Relaxed surfaces of Ba2Cu3O6 (P42212)

Miller indices refer to the conventional cell with roughly a = 6.4 Å, c = 8.2 Å. A slab's termination, or an adsorbate's site, needn't be the most stable one. Unless it was free, the lattice is the bulk crystal's, which may come from another functional.

A (001) slab (16 Ba, 24 Cu and 48 O atoms, net moment 10.6 μB), relaxed in r2SCAN with the first 38 atoms held:
88
Lattice="9.0829 0 0 0 9.0829 0 0 0 32.2018" pbc="T T F"
Ba 2.271 2.271 13.025
Ba 6.812 6.812 13.025
Cu 4.541 0 13.367
O 7.818 0.195 13.434
O 5.806 4.346 13.434
Cu 0 4.541 13.367
O 3.277 4.737 13.434
O 1.264 8.887 13.434
Cu 0 0 14.735
O 4.346 1.264 14.667
O 0.195 3.277 14.667
Cu 4.541 4.541 14.735
O 8.887 5.806 14.667
O 4.737 7.818 14.667
Ba 6.812 2.271 15.076
Ba 2.271 6.812 15.076
O 1.223 0 16.101
Cu 4.541 0 16.101
O 7.86 0 16.101
Cu 0 4.541 16.101
O 3.318 4.541 16.101
O 5.765 4.541 16.101
Ba 2.271 2.271 17.125
Ba 6.812 6.812 17.125
Cu 0 0 17.467
O 4.737 1.264 17.535
O 8.887 3.277 17.535
Cu 4.541 4.541 17.467
O 0.195 5.806 17.535
O 4.346 7.818 17.535
Cu 4.541 0 18.835
O 1.264 0.195 18.767
O 3.277 4.346 18.767
Cu 0 4.541 18.835
O 5.806 4.737 18.767
O 7.818 8.887 18.767
Ba 6.812 2.271 19.177
Ba 2.271 6.812 19.177
O 7.89 7.782 7.885
Ba 2.471 0.66 8.317
O 2.892 3.109 8.301
Cu 1.513 4.16 8.744
Ba 6.158 6.498 9.222
Cu 8.779 8.219 9.293
O 4.742 1.392 9.385
O 0.073 3.139 9.449
O 0.518 5.606 9.378
O 4.058 7.925 9.378
Cu 4.121 3.158 9.731
O 1.016 8.939 10.377
Cu 4.512 0.076 10.639
Ba 7.123 1.925 10.659
O 5.629 4.093 10.666
Cu 0.046 4.448 10.695
O 7.561 8.286 10.788
O 3.162 4.32 10.888
Ba 2.292 6.771 11.122
O 4.621 1.258 12.045
O 9.014 5.732 12.004
O 4.57 7.882 11.987
Cu 9.017 8.862 11.975
O 8.985 3.262 12.087
Cu 4.516 4.386 12.075
O 4.639 7.804 20.114
Cu 0.026 8.927 20.127
O 4.611 1.19 20.198
O 9.054 3.341 20.215
Cu 4.607 4.32 20.227
O 9.004 5.799 20.157
Ba 2.25 2.229 21.08
O 1.379 8.862 21.314
O 6.063 3.744 21.414
Ba 6.502 6.467 21.543
O 7.996 8.635 21.536
Cu 4.496 8.989 21.507
Cu 0.029 4.618 21.562
O 3.525 4.397 21.824
Cu 0.421 7.7 22.471
O 4.023 1.064 22.823
O 0.484 3.384 22.823
O 8.882 5.934 22.817
O 4.468 7.681 22.752
Cu 4.845 3.678 22.908
Ba 7.466 1.957 22.979
Cu 3.029 8.702 23.458
Ba 2.07 5.202 23.885
O 1.649 7.65 23.901
O 5.734 3.24 24.316

A (201) slab (16 Ba, 24 Cu and 48 O atoms, net moment 8 μB), relaxed in r2SCAN with the first 34 atoms held:
88
Lattice="6.4226 0 0 0 17.6144 0 0 0 27.8767" pbc="T T F"
O 3.967 9.325 11.707
Cu 0 15.273 11.696
O 1.032 13.662 11.877
Ba 3.211 16.227 12.069
Cu 3.211 7.737 12.194
O 5.558 1.792 12.385
O 2.346 6.15 12.501
Cu 0 0.204 12.693
Ba 0 9.33 12.817
O 4.244 11.894 13.01
Cu 3.211 10.284 13.191
O 0.756 16.231 13.18
O 5.39 4.235 13.459
Ba 3.211 2.43 13.564
O 2.455 8.572 13.629
Cu 0 2.748 13.689
O 4.076 14.417 13.88
O 0.865 1.161 13.996
O 5.667 7.006 14.248
Cu 3.211 12.83 14.188
Ba 0 13.148 14.312
O 2.179 11.343 14.418
Cu 0 5.294 14.686
O 3.967 16.961 14.697
O 1.032 3.684 14.867
Ba 3.211 6.248 15.059
Cu 3.211 15.374 15.184
O 5.558 9.428 15.376
O 2.346 13.786 15.491
Cu 0 7.841 15.683
Ba 0 16.966 15.807
O 4.244 1.916 16
Cu 3.211 0.305 16.181
O 0.756 6.253 16.17
Ba 6.257 14.37 8.171
O 4.351 16.62 8.341
O 5.417 9.222 8.477
O 2.192 13.71 8.464
Cu 3.086 15.233 8.491
Cu 0.06 7.742 8.777
O 4.127 1.731 8.923
O 1.129 6.363 8.959
Ba 3.15 8.066 9.036
Cu 3.211 0.184 9.204
O 5.531 11.886 9.34
Ba 6.373 0.734 9.445
O 1.983 16.463 9.432
Cu 6.338 10.25 9.66
O 4.231 4.254 10.002
Cu 3.258 2.739 10.157
O 0.834 8.786 10.194
O 2.34 1.199 10.461
Ba 3.17 12.317 10.525
O 5.33 14.222 10.512
Cu 6.363 12.731 10.749
O 4.19 6.768 10.978
O 0.824 11.18 10.96
Ba 0.065 5.265 11.061
Cu 3.271 5.211 11.217
O 2.289 3.687 11.375
O 5.568 16.952 11.364
O 5.5 11.892 16.501
O 2.356 16.24 16.513
Cu 0.06 10.367 16.66
Ba 3.276 10.313 16.816
O 4.036 4.398 16.916
O 0.978 8.81 16.899
Cu 3.151 2.847 17.128
O 2.119 1.356 17.364
Ba 6.381 3.261 17.352
O 5.551 14.379 17.416
O 4.045 6.792 17.683
Cu 0.046 12.839 17.72
O 1.02 11.324 17.875
Cu 3.127 5.328 18.217
Ba 3.162 14.844 18.432
O 5.194 16.729 18.445
O 2.32 3.692 18.537
Cu 0 15.394 18.673
Ba 6.361 7.512 18.84
O 4.34 9.215 18.918
O 0.916 13.847 18.954
Cu 3.271 7.836 19.1
Cu 6.298 0.345 19.386
O 5.403 1.868 19.413
O 2.205 6.356 19.4
O 1.139 16.573 19.535
Ba 3.045 1.209 19.706
